Relaxed surfaces of Nb2GaIn4 (P4/mbm)

Miller indices refer to the conventional cell with roughly a = 9.9 Å, c = 3.0 Å. A slab's termination, or an adsorbate's site, needn't be the most stable one. Unless it was free, the lattice is the bulk crystal's, which may come from another functional.

A (211) slab with H added as an adsorbate (16 Ga, 1 H, 64 In and 32 Nb atoms), relaxed in RPBE with the first 59 atoms held:
113
Lattice="11.7132 0 0 3.0355 20.8066 0 0 0 24.7275" pbc="T T F"
In 11.274 6.723 5.964
Ga 7.984 0.858 6.471
In 12.316 16.959 6.458
In 2.638 9.084 6.694
In 11.539 1.642 6.786
In 8.467 8.424 6.93
In 13.149 12.072 6.85
In 9.96 18.805 6.948
In 4.217 19.588 6.863
In 10.969 14.35 7.11
In 5.008 0.476 7.225
In 9.553 4.079 7.174
Nb 11.428 9.567 7.193
In 5.281 13.67 7.317
Nb 12.975 19.954 7.295
In 3.678 3.264 7.411
Ga 3.323 6.159 7.443
In 6.506 10.768 7.359
Nb 5.439 8.064 7.511
Ga 4.955 16.609 7.479
Nb 1.005 4.47 7.61
Nb 2.646 14.906 7.622
Nb 6.944 18.565 7.579
Nb 8.361 13.134 7.934
Nb 6.849 2.868 7.957
In 8.406 16.073 7.97
In 7.005 5.732 8.252
Ga 10.566 11.714 8.558
In 12.466 7.239 8.668
Ga 9.142 1.386 8.79
In 14.106 17.673 8.751
In 4.008 9.736 9.426
In 1.236 2.222 9.513
Nb 12.677 10.068 9.522
In 2.82 12.62 9.501
In 5.566 20.204 9.534
In 9.851 8.906 9.626
Nb 14.218 20.502 9.632
In 11.394 19.298 9.69
Nb 6.763 8.508 9.816
Nb 8.285 18.975 9.828
Ga 4.558 6.784 9.872
In 12.44 15.019 9.858
Ga 6.125 17.209 9.911
In 10.935 4.62 9.967
Nb 2.279 5.032 9.978
Nb 3.838 15.427 9.976
In 6.346 0.928 10.096
In 7.873 11.277 10.125
In 6.6 14.259 10.088
In 5.082 3.896 10.157
Nb 9.563 13.78 10.223
Nb 8.079 3.438 10.309
In 9.9 16.701 10.826
In 8.455 6.345 10.968
Ga 11.91 12.287 11.033
Ga 10.427 1.915 11.195
In 2.169 7.856 11.259
In 3.76 18.307 11.402
Nb 1.064 0.425 12.003
Nb 2.514 10.76 11.95
In 2.753 2.929 12.1
In 5.526 10.312 12.065
In 4.276 13.263 12.138
In 7.067 20.757 12.135
Nb 8.332 9.168 12.247
In 11.357 9.571 12.186
Ga 7.542 17.805 12.314
Nb 9.829 19.583 12.251
Nb 3.863 5.696 12.413
Ga 6.063 7.422 12.357
Nb 5.379 16.037 12.4
In 12.937 19.985 12.367
In 0.774 5.294 12.604
Nb 11.159 14.505 12.599
In 13.991 15.706 12.552
In 7.809 1.582 12.724
Nb 9.66 4.133 12.703
In 9.377 11.981 12.721
In 8.099 14.808 12.689
In 6.614 4.462 12.801
Ga 13.191 12.818 13.45
In 11.274 17.331 13.478
In 9.887 6.963 13.563
Ga 11.771 2.489 13.666
In 3.641 8.474 14.019
Nb 2.268 1.079 14.291
Nb 3.754 11.355 14.335
In 5.293 18.958 14.256
Nb 9.63 9.731 14.62
Nb 11.027 20.107 14.608
Nb 5.191 6.137 14.716
Nb 6.741 16.457 14.651
Ga 7.325 8.026 14.78
In 6.92 10.917 14.832
Ga 8.72 18.411 14.751
In 5.354 0.543 14.906
In 4.105 3.443 14.875
In 12.69 9.972 14.905
Nb 12.4 15.032 14.946
Nb 10.901 4.626 15.042
In 5.631 13.762 14.978
In 14.416 20.648 15.103
In 2.139 5.799 15.31
In 3.749 16.299 15.277
In 9.19 2.121 15.382
In 10.829 12.538 15.43
In 9.454 15.413 15.365
In 7.983 5.109 15.524
Ga 2.704 13.466 15.754
In 13.047 18.048 15.786
H 2.761 11.612 15.954
In 10.886 7.424 16.374

A (211) slab with N added as an adsorbate (16 Ga, 64 In, 1 N and 32 Nb atoms), relaxed in RPBE with the first 59 atoms held:
113
Lattice="11.7132 0 0 3.0355 20.8066 0 0 0 24.7275" pbc="T T F"
In 11.274 6.723 5.964
Ga 7.984 0.858 6.471
In 12.316 16.959 6.458
In 2.638 9.084 6.694
In 11.539 1.642 6.786
In 8.467 8.424 6.93
In 13.149 12.072 6.85
In 9.96 18.805 6.948
In 4.217 19.588 6.863
In 10.969 14.35 7.11
In 5.008 0.476 7.225
In 9.553 4.079 7.174
Nb 11.428 9.567 7.193
In 5.281 13.67 7.317
Nb 12.975 19.954 7.295
In 3.678 3.264 7.411
Ga 3.323 6.159 7.443
In 6.506 10.768 7.359
Nb 5.439 8.064 7.511
Ga 4.955 16.609 7.479
Nb 1.005 4.47 7.61
Nb 2.646 14.906 7.622
Nb 6.944 18.565 7.579
Nb 8.361 13.134 7.934
Nb 6.849 2.868 7.957
In 8.406 16.073 7.97
In 7.005 5.732 8.252
Ga 10.566 11.714 8.558
In 12.466 7.239 8.668
Ga 9.142 1.386 8.79
In 14.106 17.673 8.751
In 4.008 9.736 9.426
In 1.236 2.222 9.513
Nb 12.677 10.068 9.522
In 2.82 12.62 9.501
In 5.566 20.204 9.534
In 9.851 8.906 9.626
Nb 14.218 20.502 9.632
In 11.394 19.298 9.69
Nb 6.763 8.508 9.816
Nb 8.285 18.975 9.828
Ga 4.558 6.784 9.872
In 12.44 15.019 9.858
Ga 6.125 17.209 9.911
In 10.935 4.62 9.967
Nb 2.279 5.032 9.978
Nb 3.838 15.427 9.976
In 6.346 0.928 10.096
In 7.873 11.277 10.125
In 6.6 14.259 10.088
In 5.082 3.896 10.157
Nb 9.563 13.78 10.223
Nb 8.079 3.438 10.309
In 9.9 16.701 10.826
In 8.455 6.345 10.968
Ga 11.91 12.287 11.033
Ga 10.427 1.915 11.195
In 2.169 7.856 11.259
In 3.76 18.307 11.402
Nb 2.551 10.769 11.921
Nb 1.033 0.42 12.047
In 2.747 2.918 12.105
In 5.555 10.319 12.066
In 4.276 13.275 12.122
Nb 9.782 19.596 12.25
In 7.024 20.793 12.186
Nb 8.355 9.164 12.253
In 11.415 9.555 12.277
Ga 7.496 17.827 12.315
Nb 3.887 5.678 12.413
Ga 6.073 7.422 12.351
Nb 5.369 16.025 12.388
In 12.909 19.97 12.374
In 13.965 15.71 12.532
In 0.791 5.316 12.579
Nb 11.147 14.506 12.595
Nb 9.691 4.107 12.736
In 9.397 11.971 12.721
In 8.095 14.818 12.694
In 7.792 1.596 12.763
In 6.657 4.481 12.784
Ga 13.194 12.814 13.435
Ga 11.471 2.264 13.507
In 11.244 17.339 13.466
In 9.872 6.904 13.597
In 3.674 8.489 13.982
Nb 3.791 11.361 14.264
In 5.289 19.077 14.384
Nb 2.076 1.365 14.478
Nb 9.619 9.685 14.619
Nb 6.686 16.472 14.634
Nb 10.942 20.103 14.612
Nb 5.258 6.146 14.718
Ga 8.676 18.407 14.747
Ga 7.33 8.02 14.782
In 6.96 10.931 14.815
In 4.272 3.459 14.904
Nb 12.397 15.066 14.94
In 5.239 0.509 15.031
In 5.603 13.747 14.983
N 0.976 2.992 15.102
Nb 11.316 4.4 15.078
In 12.842 10.115 15.07
In 3.688 16.272 15.239
In 14.318 20.559 15.177
In 2.321 5.896 15.291
In 10.817 12.543 15.436
In 9.433 15.435 15.373
In 9.114 2.066 15.52
In 8.05 5.011 15.544
Ga 2.631 13.356 15.759
In 12.935 17.991 15.839
In 11.368 7.436 16.121

A (211) slab (16 Ga, 64 In and 32 Nb atoms), relaxed in RPBE with the first 59 atoms held:
112
Lattice="11.7132 0 0 3.0355 20.8066 0 0 0 24.7275" pbc="T T F"
In 11.274 6.723 5.964
Ga 7.984 0.858 6.471
In 12.316 16.959 6.458
In 2.638 9.084 6.694
In 11.539 1.642 6.786
In 8.467 8.424 6.93
In 13.149 12.072 6.85
In 9.96 18.805 6.948
In 4.217 19.588 6.863
In 10.969 14.35 7.11
In 5.008 0.476 7.225
In 9.553 4.079 7.174
Nb 11.428 9.567 7.193
In 5.281 13.67 7.317
Nb 12.975 19.954 7.295
In 3.678 3.264 7.411
Ga 3.323 6.159 7.443
In 6.506 10.768 7.359
Nb 5.439 8.064 7.511
Ga 4.955 16.609 7.479
Nb 1.005 4.47 7.61
Nb 2.646 14.906 7.622
Nb 6.944 18.565 7.579
Nb 8.361 13.134 7.934
Nb 6.849 2.868 7.957
In 8.406 16.073 7.97
In 7.005 5.732 8.252
Ga 10.566 11.714 8.558
In 12.466 7.239 8.668
Ga 9.142 1.386 8.79
In 14.106 17.673 8.751
In 4.008 9.736 9.426
In 1.236 2.222 9.513
Nb 12.677 10.068 9.522
In 2.82 12.62 9.501
In 5.566 20.204 9.534
In 9.851 8.906 9.626
Nb 14.218 20.502 9.632
In 11.394 19.298 9.69
Nb 6.763 8.508 9.816
Nb 8.285 18.975 9.828
Ga 4.558 6.784 9.872
In 12.44 15.019 9.858
Ga 6.125 17.209 9.911
In 10.935 4.62 9.967
Nb 2.279 5.032 9.978
Nb 3.838 15.427 9.976
In 6.346 0.928 10.096
In 7.873 11.277 10.125
In 6.6 14.259 10.088
In 5.082 3.896 10.157
Nb 9.563 13.78 10.223
Nb 8.079 3.438 10.309
In 9.9 16.701 10.826
In 8.455 6.345 10.968
Ga 11.91 12.287 11.033
Ga 10.427 1.915 11.195
In 2.169 7.856 11.259
In 3.76 18.307 11.402
Nb 2.544 10.763 11.919
Nb 1.061 0.424 12.005
In 2.752 2.926 12.104
In 5.541 10.305 12.071
In 4.277 13.273 12.133
In 7.057 20.747 12.141
Nb 8.345 9.17 12.247
In 11.401 9.582 12.259
Ga 7.534 17.798 12.317
Nb 9.82 19.581 12.252
Nb 3.862 5.695 12.412
Ga 6.069 7.418 12.358
Nb 5.372 16.032 12.401
In 12.932 19.99 12.37
In 13.977 15.709 12.537
In 0.771 5.294 12.598
Nb 11.154 14.506 12.595
In 7.803 1.581 12.726
Nb 9.659 4.13 12.706
In 9.387 11.98 12.714
In 8.094 14.803 12.693
In 6.618 4.466 12.804
Ga 13.193 12.814 13.438
In 11.27 17.336 13.475
In 9.875 6.961 13.555
Ga 11.771 2.487 13.671
In 3.619 8.467 13.976
Nb 2.26 1.071 14.294
Nb 3.772 11.33 14.271
In 5.262 18.94 14.272
Nb 9.618 9.733 14.619
Nb 6.713 16.441 14.648
Nb 11.013 20.102 14.607
Nb 5.189 6.139 14.716
Ga 8.706 18.396 14.749
Ga 7.309 8.043 14.789
In 6.944 10.937 14.816
In 5.342 0.53 14.913
In 4.131 3.433 14.868
Nb 12.396 15.053 14.933
Nb 10.915 4.633 15.036
In 5.612 13.725 15.003
In 12.778 10.121 15.053
In 14.402 20.656 15.114
In 2.15 5.761 15.3
In 3.696 16.209 15.277
In 9.184 2.133 15.376
In 10.793 12.561 15.445
In 9.441 15.423 15.363
In 7.991 5.122 15.538
Ga 2.64 13.345 15.755
In 13.046 18.049 15.782
In 11.011 7.471 16.278
